Relaxed structures from a DFT study of an N vacancy near the interface of Si3N4 on the polar faces of GaN

They can include metastable forms and reference structures, such as a clean host or a free molecule. Learned potentials proposed many of the starting structures, and made any amorphous part.

A periodic cell (Ga75H21N145Si50, charge -4, net moment 1 μB), relaxed in r2SCAN:
291
Lattice="11.4786 0 0 -0.4415 11.4701 0 -0.2932 -0.2245 23.9293" pbc="T T T"
H 7.26 10.197 0.096
N -0.005 6.608 0.547
N 10.034 1.234 0.685
N 9.152 4.381 0.7
N 6.114 4.942 0.736
N 6.948 1.94 0.814
N 3.803 2.695 0.819
N 0.738 3.523 0.832
N 2.992 5.755 0.793
N 2.121 8.848 0.836
N 10.486 9.635 0.841
N 4.27 11.072 0.781
N 1.64 0.422 0.88
N 5.217 8.051 0.886
N 8.243 7.363 0.965
N 7.367 10.34 1.089
Ga 8.678 2.476 1.339
Ga 0.334 1.649 1.411
Ga 5.653 3.145 1.417
Ga 10.926 4.839 1.423
Ga 4.699 6.218 1.358
Ga 1.751 7.016 1.373
Ga 10.084 7.831 1.377
Ga 0.8 10.171 1.426
Ga 9.168 10.956 1.437
Ga 6.503 0.247 1.475
Ga 3.334 0.886 1.467
Ga 2.544 4.071 1.451
Ga 7.817 5.553 1.46
Ga 3.88 9.314 1.511
Ga 6.899 8.568 1.686
N 8.749 2.514 3.343
N 10.944 4.827 3.345
N 4.768 6.213 3.27
N 1.668 7.088 3.348
N 10.062 7.842 3.338
N 6.513 0.183 3.422
N 3.445 0.945 3.408
N 0.322 1.732 3.385
N 5.626 3.226 3.365
N 2.531 3.985 3.39
N 7.853 5.551 3.378
N 3.881 9.36 3.407
N 0.786 10.113 3.396
N 9.171 10.91 3.391
N 6.882 8.572 3.582
Ga 1.66 0.446 4.012
Ga 10.05 1.232 4.034
Ga 6.976 1.981 4.003
Ga 3.871 2.732 4.033
Ga 0.777 3.505 4.016
Ga 9.181 4.281 4.013
Ga 6.074 5.009 3.998
Ga 3.006 5.791 3.981
Ga -0.075 6.606 4.029
Ga 10.508 9.635 4.026
Ga 8.29 7.342 4.081
Ga 2.127 8.862 4.059
Ga 7.396 10.389 4.091
Ga 4.319 11.143 4.072
Ga 5.071 7.937 4.292
N 6.15 4.972 5.93
N 3.009 5.808 5.935
N 1.675 0.48 5.981
N 10.088 1.251 5.993
N 7.009 2 5.961
N 3.88 2.782 5.978
N 0.8 3.532 5.968
N 9.222 4.31 5.959
N -0.06 6.617 5.975
N 8.315 7.397 6.002
N 2.199 8.915 5.999
N 10.547 9.667 5.977
N 7.471 10.453 6.015
N 4.332 11.289 5.996
Ga 4.893 6.454 6.379
Ga 6.56 0.227 6.618
Ga 3.43 1.01 6.629
Ga 0.372 1.757 6.633
Ga 8.754 2.526 6.599
Ga 5.661 3.252 6.594
Ga 2.576 4.067 6.601
Ga 10.984 4.825 6.599
Ga 7.866 5.602 6.559
Ga 1.752 7.127 6.58
Ga 10.077 7.902 6.616
Ga 4.163 9.399 6.569
Ga 0.852 10.155 6.633
Ga 9.218 10.925 6.632
Ga 6.755 8.677 6.671
N 4.792 6.371 8.446
N 5.666 3.283 8.548
N 7.895 5.606 8.501
N 1.723 7.125 8.532
N 6.553 0.24 8.586
N 3.444 1.012 8.586
N 0.394 1.768 8.608
N 8.758 2.533 8.558
N 2.582 4.057 8.56
N 10.997 4.824 8.558
N 10.126 7.933 8.572
N 7.045 8.682 8.64
N 3.891 9.41 8.57
N 0.821 10.18 8.606
N 9.231 10.95 8.598
Ga 9.202 4.339 9.129
Ga 6.112 5.101 9.093
Ga 3.05 5.852 9.147
Ga -0.035 6.636 9.137
Ga 8.351 7.391 9.138
Ga 5.248 8.139 9.121
Ga 10.092 1.267 9.202
Ga 6.984 2.022 9.205
Ga 3.902 2.792 9.221
Ga 0.846 3.553 9.242
Ga 2.157 8.896 9.205
Ga 7.457 10.452 9.219
Ga 4.322 11.182 9.179
Ga 1.711 0.474 9.278
Ga 10.554 9.709 9.289
N 6.145 5.081 11.038
N 10.07 1.278 11.145
N 9.202 4.371 11.061
N 3.023 5.838 11.113
N -0.043 6.663 11.066
N 8.372 7.407 11.066
N 5.257 8.112 11.079
N 4.285 11.153 11.119
N 1.711 0.456 11.249
N 6.987 2.005 11.175
N 3.907 2.796 11.165
N 0.84 3.559 11.244
N 2.16 8.863 11.182
N 7.442 10.452 11.185
N 10.567 9.769 11.334
Ga 10.97 4.894 11.645
Ga 8.767 2.591 11.697
Ga 7.864 5.656 11.705
Ga 4.807 6.324 11.682
Ga 10.112 7.924 11.745
Ga 7.017 8.634 11.694
Ga 3.947 9.344 11.744
Ga 6.474 0.197 11.76
Ga 0.361 1.741 11.844
Ga 5.679 3.32 11.77
Ga 1.701 7.076 11.802
Ga 3.482 1.01 11.871
Ga 2.631 4.09 11.911
Ga 9.141 11.03 11.879
Ga 0.944 10.133 11.994
H 3.678 1.08 13.443
H 0.226 1.536 13.382
N 8.966 2.949 13.553
N 10.812 5.205 13.585
N 8.098 5.786 13.636
N 4.935 6.265 13.583
N 10.024 7.823 13.648
N 7.025 8.326 13.605
N 5.682 11.306 13.581
N 5.678 3.519 13.678
N 1.43 7.126 13.738
N 2.979 4.319 13.786
N 4.075 8.776 13.761
N 9.058 -0.028 13.924
N 1.584 9.799 13.947
H 6.635 3.706 13.963
H 0.007 4.535 13.99
Si 9.165 4.572 14.074
H 4.242 9.73 14.115
Si 8.42 7.425 14.151
Si 5.504 7.713 14.19
Si 4.607 4.751 14.281
Si -0.187 6.835 14.265
H 0.485 2.652 14.422
Si 2.42 8.338 14.47
H 9.37 10.954 14.46
Si 5.545 1.171 14.622
Si 6.997 11.107 14.633
Si 8.831 1.689 14.692
N 0.595 3.386 15.128
Si 2.23 3.883 15.24
Si 0.922 10.565 15.243
N 7.277 1.302 15.27
N 1.54 0.769 15.492
N 10.696 10.594 15.643
N 9.238 4.316 15.742
N 3.389 2.684 15.823
N 10.128 1.816 15.862
N 5.715 7.639 15.907
N 8.493 7.83 15.872
N 4.627 0.289 15.995
N 4.726 4.824 16.04
N -0.353 6.769 16.02
N 6.627 10.137 15.977
Si 10.652 3.434 16.141
Si -0.089 0.765 16.233
N 2.834 8.02 16.166
Si 3.042 1.123 16.282
H 9.104 5.107 16.357
N 1.987 5.219 16.403
Si 7.064 8.553 16.471
Si 4.597 3.304 16.894
Si 9.836 7.557 16.903
Si 4.398 7.879 16.912
N 1.311 9.991 16.893
H 6.449 1.972 17.018
Si 5.276 10.78 16.974
Si 3.494 5.348 17.184
Si 0.534 5.719 17.15
Si -0.348 10.167 17.275
N -0.379 4.186 17.588
Si 2.531 9.124 17.608
N 4.278 9.485 17.607
N 5.737 2.316 17.67
H 6.835 6.022 17.83
N -0.139 0.286 17.934
N 2.578 1.332 17.911
N 10.333 8.886 17.942
N 9.419 6.407 18.092
N 4.093 6.646 18.102
N 6.857 0.073 18.198
N 3.581 3.955 18.157
N 7.109 8.723 18.183
H 2.019 0.607 18.333
H 8.745 2.133 18.45
N 0.624 6.706 18.596
Si 7.944 5.967 18.795
Si 2.742 2.707 18.899
Si 7.391 10.328 18.908
N 9.615 2.184 18.973
Si 10.065 3.854 19.009
Si 5.904 1.252 19.142
Si 10.376 0.696 19.336
N 8.37 4.403 19.325
N 2.111 8.808 19.345
Si 10.585 6.472 19.384
N 9.002 10.654 19.47
Si 10.127 9.278 19.65
Si 6.525 8.089 19.745
Si 4.299 6.236 19.826
N 1.407 3.036 19.94
N 5.007 -0.131 19.963
N 3.917 2.217 20.037
Si 1.619 7.23 19.953
N 10.944 4.919 20.057
N 5.45 4.859 20.16
N 2.589 5.831 20.28
N 7.515 6.814 20.254
N 9.908 7.742 20.323
N 4.916 7.877 20.289
N 6.441 2.435 20.356
Si 7.144 3.997 20.433
N 6.674 9.709 20.352
N 2.183 0.284 20.474
Si 1.149 4.615 20.619
N -0.02 9.873 20.613
Si 1.726 10.035 20.585
Si 4.93 3.319 20.741
Si 3.805 0.686 20.785
Si 4.797 9.694 20.822
N 11.038 0.981 20.908
Si 1.145 1.576 20.97
H -0.364 10.756 21.032
Si 8.709 7.312 21.488
H 0.169 8.179 21.536
N 0.704 7.311 21.565
N 3.14 9.834 21.684
Si 7.275 10.04 21.971
N 8.416 0.177 22.237
N 7.368 4.254 22.168
N 0.758 4.763 22.32
N 4.507 3.59 22.383
N 9.55 5.955 22.353
N 8.194 8.663 22.351
N 5.527 10.097 22.425
H 7.629 0.776 22.509
N 4.085 0.906 22.46
N 1.674 2.251 22.491
H 5.495 6.067 22.538
N 10.117 2.939 22.561
Si 9.942 1.072 22.651
Si -0.169 6.176 22.664
Si 8.972 4.307 22.854
Si 5.787 4.672 22.929
Si 3.405 2.365 23.031
Si 0.351 3.265 23.034
Si 4.048 10.793 22.971
H 1.88 8.632 23.744
H 10.12 9.438 23.75
H 5.018 7.932 23.804
H 7.877 7.354 23.892

A periodic cell (Ga75H21N145Si50, charge -3), relaxed in r2SCAN:
291
Lattice="11.4786 0 0 -0.4415 11.4701 0 -0.2932 -0.2245 23.9293" pbc="T T T"
N 10.189 1.238 0.434
N 0.068 6.625 0.531
N 9.201 4.402 0.683
N 1.715 0.435 0.832
N 6.997 1.984 0.793
N 3.856 2.71 0.847
N 0.787 3.572 0.834
N 6.146 4.993 0.772
N 10.575 9.641 0.764
N 4.323 11.078 0.8
N 3.107 5.787 0.872
N 8.351 7.335 0.873
N 5.298 8.088 0.862
N 2.217 8.86 0.854
N 7.453 10.47 0.963
Ga 8.745 2.503 1.264
Ga 10.169 7.844 1.332
Ga 9.274 10.986 1.315
Ga 0.433 1.681 1.365
Ga 5.705 3.191 1.435
Ga 10.967 4.875 1.423
Ga 1.817 7.03 1.376
Ga 7.06 8.649 1.427
Ga 0.878 10.184 1.393
Ga 6.536 0.297 1.475
Ga 3.397 0.894 1.481
Ga 2.614 4.098 1.474
Ga 7.862 5.564 1.467
Ga 4.788 6.3 1.47
Ga 3.974 9.322 1.556
N 0.378 1.755 3.328
N 8.798 2.517 3.265
N 10.971 4.837 3.333
N 1.709 7.088 3.342
N 10.156 7.855 3.277
N 7.142 8.672 3.299
N 9.27 10.971 3.27
N 6.535 0.218 3.406
N 3.498 0.94 3.421
N 5.657 3.298 3.384
N 2.59 4.016 3.404
N 7.877 5.564 3.374
N 4.845 6.404 3.435
N 0.849 10.127 3.351
N 3.977 9.329 3.469
Ga 1.696 0.454 4.002
Ga 10.106 1.261 3.993
Ga 7.005 2.019 3.984
Ga 3.908 2.737 4.047
Ga 0.818 3.525 4.003
Ga 9.206 4.283 3.991
Ga 3.051 5.83 4.01
Ga -0.033 6.606 4.019
Ga 8.39 7.362 3.972
Ga 2.156 8.854 4.036
Ga 10.555 9.657 3.965
Ga 7.497 10.458 3.968
Ga 6.09 5.084 4.068
Ga 4.359 11.125 4.106
Ga 5.455 8.162 4.224
N 10.07 1.249 5.942
N 6.954 2.021 5.935
N 0.772 3.513 5.942
N 9.165 4.285 5.931
N 2.929 5.758 5.943
N 8.368 7.35 5.906
N 10.498 9.664 5.911
N 7.466 10.482 5.91
N 1.67 0.462 5.956
N 3.884 2.715 5.982
N 6.016 5.156 5.998
N -0.108 6.576 5.953
N 2.031 8.861 5.955
N 4.323 11.029 6.032
Ga 6.908 8.629 6.33
Ga 6.519 0.202 6.595
Ga 3.45 0.91 6.634
Ga 0.354 1.742 6.617
Ga 8.72 2.501 6.593
Ga 5.627 3.314 6.611
Ga 2.547 3.996 6.615
Ga 10.938 4.789 6.593
Ga 7.829 5.596 6.552
Ga 1.658 7.07 6.6
Ga 10.081 7.894 6.593
Ga 0.775 10.154 6.614
Ga 9.197 10.93 6.599
Ga 4.588 6.54 6.659
Ga 3.849 9.102 6.675
N 6.911 8.629 8.376
N 6.505 0.216 8.545
N 8.714 2.51 8.538
N 5.634 3.254 8.546
N 10.951 4.798 8.541
N 7.847 5.584 8.483
N 1.67 7.089 8.542
N 10.063 7.918 8.538
N 3.405 0.98 8.566
N 0.338 1.744 8.568
N 2.537 4.014 8.561
N 4.731 6.294 8.6
N 3.829 9.385 8.609
N 0.772 10.142 8.567
N 9.174 10.917 8.552
Ga 9.16 4.316 9.126
Ga 6.084 5.043 9.149
Ga -0.102 6.611 9.14
Ga 8.264 7.39 9.071
Ga 5.183 8.105 9.147
Ga 7.382 10.39 9.13
Ga 10.045 1.238 9.189
Ga 6.944 1.988 9.21
Ga 0.798 3.514 9.247
Ga 2.965 5.792 9.223
Ga 2.084 8.867 9.242
Ga 4.271 11.166 9.206
Ga 1.658 0.448 9.258
Ga 3.867 2.75 9.257
Ga 10.507 9.694 9.278
N 8.305 7.407 11.006
N 10.01 1.26 11.121
N 9.161 4.354 11.054
N 6.117 5.053 11.074
N -0.095 6.643 11.061
N 5.219 8.095 11.087
N 7.395 10.407 11.107
N 4.237 11.137 11.123
N 1.599 0.421 11.178
N 6.944 1.977 11.179
N 3.879 2.778 11.179
N 0.794 3.532 11.241
N 2.965 5.808 11.159
N 2.108 8.841 11.199
N 10.511 9.737 11.306
Ga 10.934 4.868 11.64
Ga 6.42 0.158 11.737
Ga 8.719 2.571 11.698
Ga 7.83 5.649 11.692
Ga 4.764 6.298 11.696
Ga 10.054 7.905 11.72
Ga 6.97 8.622 11.702
Ga 3.901 9.349 11.75
Ga 0.315 1.703 11.838
Ga 5.631 3.287 11.82
Ga 1.652 7.056 11.821
Ga 9.09 11.005 11.821
Ga 2.601 4.03 11.94
Ga 0.901 10.141 11.989
Ga 3.348 0.975 12.095
H 0.123 1.511 13.378
N 8.959 2.935 13.555
N 10.79 5.194 13.583
N 8.081 5.779 13.621
N 4.891 6.277 13.6
N 9.992 7.813 13.633
N 7.001 8.324 13.611
N 5.703 11.203 13.567
N 5.709 3.577 13.716
H 4.37 1.532 13.794
N 2.965 4.308 13.812
N 1.402 7.108 13.752
N 4.028 8.776 13.772
N 9.054 -0.044 13.915
H 6.647 3.904 13.928
H -0.012 4.527 13.985
N 1.504 9.772 13.987
Si 9.146 4.562 14.066
Si 8.395 7.414 14.147
H 4.193 9.737 14.108
Si 5.465 7.722 14.192
Si 4.592 4.754 14.299
Si -0.218 6.828 14.257
H 0.455 2.634 14.435
H 9.379 10.951 14.435
Si 2.376 8.333 14.484
Si 5.533 1.054 14.59
Si 7.01 11.055 14.618
Si 8.801 1.674 14.687
N 0.568 3.366 15.145
N 7.233 1.273 15.232
Si 2.21 3.861 15.251
Si 0.886 10.574 15.277
N 1.511 0.776 15.549
N 9.215 4.324 15.738
N 10.663 10.615 15.716
N 10.075 1.81 15.91
N 3.373 2.677 15.858
N 5.695 7.639 15.913
N 8.478 7.816 15.872
N 4.632 0.28 16.006
N -0.375 6.766 16.02
N 6.641 10.129 15.998
Si 10.616 3.431 16.146
N 4.699 4.827 16.073
N 2.811 8.025 16.186
Si -0.117 0.784 16.29
Si 3.036 1.114 16.304
H 9.081 5.12 16.346
N 1.961 5.203 16.417
Si 7.053 8.537 16.471
Si 4.571 3.307 16.921
Si 9.822 7.559 16.901
Si 4.379 7.873 16.917
N 1.301 10.008 16.934
H 6.407 1.964 17.011
Si 5.278 10.77 16.975
Si 0.513 5.715 17.145
Si 3.462 5.341 17.204
Si -0.351 10.18 17.325
N 11.067 4.172 17.604
Si 2.527 9.13 17.616
N 4.28 9.481 17.624
N 5.718 2.31 17.687
H 6.819 6.02 17.851
N -0.145 0.297 18.029
N 2.608 1.303 17.956
N 10.319 8.887 17.958
N 9.41 6.41 18.097
N 4.068 6.646 18.116
N 6.875 0.072 18.204
N 3.545 3.949 18.193
N 7.115 8.71 18.188
H 2.034 0.579 18.358
H 8.766 2.099 18.617
N 0.62 6.708 18.592
Si 7.941 5.965 18.8
Si 2.699 2.696 18.929
Si 7.392 10.313 18.898
Si 10.068 3.851 19.041
Si 5.934 1.247 19.136
N 9.636 2.172 19.14
N 8.363 4.397 19.336
Si 10.367 0.656 19.436
Si 10.583 6.475 19.371
N 2.112 8.813 19.36
N 8.993 10.633 19.531
Si 6.511 8.082 19.743
Si 10.129 9.263 19.658
Si 4.285 6.239 19.827
Si 1.618 7.231 19.945
N 4.989 -0.086 19.962
N 1.312 2.995 19.957
N 10.938 4.937 20.072
N 3.808 2.279 20.152
N 5.442 4.874 20.176
N 2.575 5.818 20.277
N 7.517 6.821 20.266
N 9.925 7.734 20.324
N 4.906 7.879 20.299
N 6.646 9.715 20.333
N 6.407 2.45 20.361
Si 7.125 4.014 20.439
N 2.156 0.284 20.534
Si 1.136 4.617 20.605
N -0.017 9.859 20.624
Si 1.732 10.03 20.603
Si 3.789 0.716 20.81
Si 4.907 3.341 20.762
Si 4.793 9.714 20.812
N 11.003 0.915 21.145
Si 1.147 1.575 21.056
H -0.375 10.681 21.128
Si 8.72 7.342 21.472
H 0.191 8.206 21.528
N 0.727 7.339 21.565
N 3.155 9.847 21.694
Si 7.277 10.062 21.924
N 8.38 0.263 22.145
N 7.379 4.278 22.178
N 0.793 4.806 22.315
N 8.237 8.724 22.311
N 4.538 3.614 22.423
N 9.572 6 22.36
N 5.544 10.126 22.411
H 7.576 0.807 22.479
N 4.094 0.913 22.488
Si 9.822 1.245 22.511
N 1.693 2.283 22.538
N 10.138 3.021 22.516
H 5.513 6.099 22.553
Si -0.136 6.216 22.654
Si 8.986 4.377 22.841
Si 0.4 3.336 23.046
Si 5.8 4.709 22.957
Si 4.068 10.802 22.982
Si 3.448 2.384 23.059
H 10.218 9.408 23.672
H 8.035 7.194 23.788
H 4.968 7.898 23.772
H 2.009 8.642 23.764
H 6.986 10.31 23.904

A periodic cell (Ga75H21N145Si50, charge -3), relaxed in r2SCAN:
291
Lattice="11.4786 0 0 -0.4415 11.4701 0 -0.2932 -0.2245 23.9293" pbc="T T T"
H 7.234 10.194 0.043
N 10.147 1.229 0.436
N 0.022 6.639 0.535
N 9.171 4.416 0.682
N 4.288 11.121 0.748
N 1.667 0.444 0.806
N 6.978 1.97 0.774
N 3.825 2.731 0.83
N 0.757 3.577 0.836
N 6.117 4.995 0.777
N 2.119 8.86 0.772
N 10.506 9.639 0.774
N 3.067 5.796 0.863
N 5.24 8.092 0.887
N 8.265 7.378 0.953
N 7.388 10.376 1.024
Ga 8.72 2.499 1.268
Ga 9.2 10.967 1.342
Ga 6.523 0.274 1.446
Ga 3.348 0.916 1.449
Ga 0.385 1.682 1.368
Ga 5.684 3.175 1.423
Ga 10.939 4.883 1.432
Ga 1.776 7.038 1.373
Ga 10.11 7.846 1.365
Ga 3.869 9.359 1.42
Ga 0.811 10.195 1.369
Ga 2.582 4.113 1.484
Ga 7.837 5.571 1.478
Ga 4.743 6.298 1.481
Ga 6.936 8.605 1.654
N 0.336 1.755 3.335
N 8.781 2.506 3.269
N 10.961 4.837 3.343
N 1.685 7.098 3.343
N 10.085 7.847 3.316
N 3.803 9.457 3.29
N 0.762 10.148 3.334
N 9.176 10.932 3.313
N 6.52 0.2 3.391
N 3.441 0.994 3.386
N 5.648 3.275 3.369
N 2.571 4.041 3.419
N 7.872 5.549 3.386
N 4.819 6.389 3.448
N 6.918 8.595 3.548
Ga 1.662 0.462 3.987
Ga 10.07 1.23 4.001
Ga 7.002 1.993 3.978
Ga 3.893 2.761 4.039
Ga 0.806 3.522 4.012
Ga 9.208 4.264 3.998
Ga 6.096 5.052 4.047
Ga 3.046 5.848 4.04
Ga -0.055 6.607 4.026
Ga 2.079 8.891 3.99
Ga 10.499 9.65 3.987
Ga 4.31 11.19 4.022
Ga 8.326 7.335 4.052
Ga 7.412 10.401 4.066
Ga 5.056 8.232 4.262
N 7.027 1.935 5.94
N 9.262 4.23 5.946
N 2.076 8.891 5.937
N 10.522 9.638 5.943
N 1.682 0.464 5.953
N 10.089 1.182 5.962
N 3.912 2.753 5.985
N 0.856 3.517 5.964
N 6.186 4.941 5.968
N 3.159 5.866 5.994
N -0.008 6.564 5.968
N 8.438 7.276 5.969
N 7.399 10.28 6.007
N 4.325 11.213 5.967
Ga 3.958 9.313 6.355
Ga 6.558 0.147 6.593
Ga 3.438 0.976 6.617
Ga 0.379 1.733 6.62
Ga 8.775 2.458 6.594
Ga 5.696 3.2 6.601
Ga 2.635 4.074 6.61
Ga 11.016 4.779 6.598
Ga 7.934 5.507 6.573
Ga 5.051 6.414 6.646
Ga 1.777 7.092 6.587
Ga 10.151 7.857 6.605
Ga 6.902 8.357 6.631
Ga 0.802 10.16 6.616
Ga 9.171 10.855 6.614
N 3.945 9.311 8.418
N 7.911 5.541 8.522
N 1.747 7.073 8.538
N 6.57 0.173 8.563
N 3.461 0.953 8.581
N 0.402 1.721 8.6
N 8.775 2.479 8.555
N 5.69 3.212 8.56
N 2.601 4.005 8.575
N 11.017 4.781 8.559
N 4.815 6.251 8.617
N 10.142 7.887 8.561
N 7.043 8.608 8.593
N 0.844 10.142 8.592
N 9.237 10.895 8.581
Ga 9.232 4.279 9.138
Ga -0.02 6.593 9.141
Ga 8.372 7.332 9.138
Ga 5.264 8.063 9.133
Ga 4.339 11.093 9.11
Ga 10.106 1.21 9.196
Ga 7.01 1.951 9.195
Ga 3.921 2.735 9.22
Ga 0.856 3.502 9.241
Ga 6.159 4.991 9.174
Ga 3.043 5.785 9.201
Ga 2.189 8.851 9.164
Ga 7.468 10.377 9.186
Ga 1.72 0.437 9.278
Ga 10.574 9.664 9.279
N 10.083 1.232 11.147
N 9.221 4.326 11.072
N 6.172 4.976 11.13
N -0.036 6.625 11.071
N 8.374 7.358 11.062
N 5.264 8.044 11.089
N 4.298 11.073 11.081
N 7.012 1.944 11.176
N 3.923 2.749 11.193
N 3.02 5.789 11.161
N 2.175 8.826 11.158
N 7.458 10.384 11.168
N 1.737 0.429 11.289
N 0.847 3.518 11.252
N 10.583 9.73 11.325
Ga 6.497 0.129 11.705
Ga 8.791 2.549 11.706
Ga 10.984 4.859 11.653
Ga 7.894 5.61 11.725
Ga 4.817 6.246 11.693
Ga 10.117 7.892 11.734
Ga 7.021 8.579 11.696
Ga 3.951 9.275 11.743
Ga 3.524 0.949 11.822
Ga 5.7 3.218 11.793
Ga 1.7 7.049 11.808
Ga 0.365 1.707 11.861
Ga 2.619 4.042 11.925
Ga 9.154 10.983 11.864
Ga 0.953 10.095 11.992
H 0.195 1.553 13.405
N 6.098 -0.084 13.535
H 4.032 1.218 13.547
N 8.955 2.945 13.567
N 10.807 5.195 13.6
N 5.01 6.11 13.604
N 10.011 7.814 13.642
N 6.996 8.273 13.601
N 8.095 5.77 13.652
N 1.416 7.123 13.748
N 2.959 4.264 13.81
N 4.069 8.674 13.759
N 5.599 3.183 13.852
N 9.009 0.001 13.971
H 0 4.531 14.009
N 1.592 9.805 13.98
H 6.565 3.405 14.108
Si 9.162 4.564 14.088
Si 8.412 7.414 14.15
H 4.277 9.62 14.117
Si 5.505 7.609 14.192
Si 4.574 4.646 14.342
Si -0.204 6.832 14.267
Si 5.465 1.275 14.481
H 0.443 2.653 14.452
Si 2.4 8.329 14.487
H 9.307 10.966 14.5
Si 6.936 11.181 14.625
Si 8.795 1.706 14.721
N 7.194 1.372 15.245
N 0.557 3.378 15.169
Si 2.183 3.888 15.269
Si 0.905 10.585 15.259
N 1.518 0.794 15.509
N 10.679 10.627 15.687
N 9.209 4.324 15.76
N 4.625 0.403 15.926
N 10.078 1.826 15.923
N 3.369 2.715 15.855
N 5.702 7.637 15.913
N 8.478 7.86 15.863
N 6.583 10.168 15.939
N -0.379 6.784 16.024
N 4.711 4.821 16.084
Si 10.612 3.444 16.179
N 2.811 8.029 16.184
Si -0.112 0.795 16.272
Si 3.017 1.153 16.292
H 9.067 5.124 16.361
N 1.955 5.24 16.404
Si 7.042 8.586 16.44
Si 9.813 7.583 16.901
Si 4.385 7.913 16.907
N 1.302 10.029 16.913
Si 5.261 10.849 16.922
H 6.39 2.013 17.013
Si 4.543 3.327 16.968
Si 3.457 5.382 17.197
Si 0.504 5.742 17.157
Si -0.352 10.195 17.307
N 11.072 4.202 17.618
Si 2.521 9.154 17.608
N 4.26 9.551 17.557
N 5.7 2.342 17.7
H 6.817 6.042 17.836
N 2.575 1.351 17.934
N 10.314 8.912 17.948
N -0.147 0.313 18.003
N 9.4 6.436 18.095
N 4.071 6.683 18.104
N 6.863 0.114 18.173
N 3.506 3.993 18.192
N 7.096 8.76 18.157
H 2.02 0.619 18.35
H 8.751 2.134 18.617
N 0.607 6.738 18.594
Si 7.928 5.991 18.798
Si 2.666 2.735 18.931
Si 7.375 10.355 18.88
Si 5.924 1.275 19.138
N 9.636 2.202 19.114
Si 10.058 3.884 19.053
N 8.352 4.425 19.339
N 2.105 8.842 19.34
Si 10.363 0.685 19.419
Si 10.568 6.511 19.38
N 8.981 10.669 19.504
Si 10.111 9.295 19.649
Si 6.503 8.125 19.723
Si 4.28 6.273 19.826
N 4.973 -0.054 19.935
Si 1.606 7.262 19.948
N 1.289 3.031 19.954
N 3.801 2.312 20.12
N 10.922 4.974 20.078
N 5.428 4.902 20.159
N 7.497 6.859 20.249
N 2.568 5.856 20.275
N 9.895 7.772 20.323
N 4.895 7.921 20.273
N 6.638 9.756 20.315
N 6.394 2.478 20.357
Si 7.112 4.041 20.444
N 2.137 0.323 20.501
Si 1.118 4.65 20.62
N -0.027 9.89 20.6
Si 1.719 10.068 20.581
Si 3.771 0.75 20.783
Si 4.891 3.372 20.755
Si 4.779 9.747 20.797
N 10.986 0.939 21.123
Si 1.123 1.603 21.05
H -0.386 10.707 21.112
Si 8.69 7.372 21.48
H 0.168 8.23 21.52
N 0.703 7.363 21.556
N 3.138 9.89 21.661
Si 7.251 10.108 21.921
N 8.355 0.292 22.14
N 7.354 4.306 22.176
N 0.766 4.832 22.322
N 8.193 8.753 22.311
N 4.511 3.649 22.407
N 9.539 6.028 22.358
N 5.522 10.164 22.389
H 7.568 0.822 22.537
N 4.075 0.959 22.452
Si 9.804 1.254 22.519
N 1.671 2.313 22.524
N 10.115 3.037 22.514
H 5.493 6.121 22.558
Si -0.169 6.242 22.664
Si 8.96 4.397 22.848
Si 3.421 2.419 23.046
Si 5.776 4.73 22.966
Si 4.048 10.852 22.95
Si 0.373 3.354 23.051
H 1.845 8.607 23.68
H 10.125 9.399 23.683
H 5.032 7.885 23.8
H 7.892 7.332 23.877
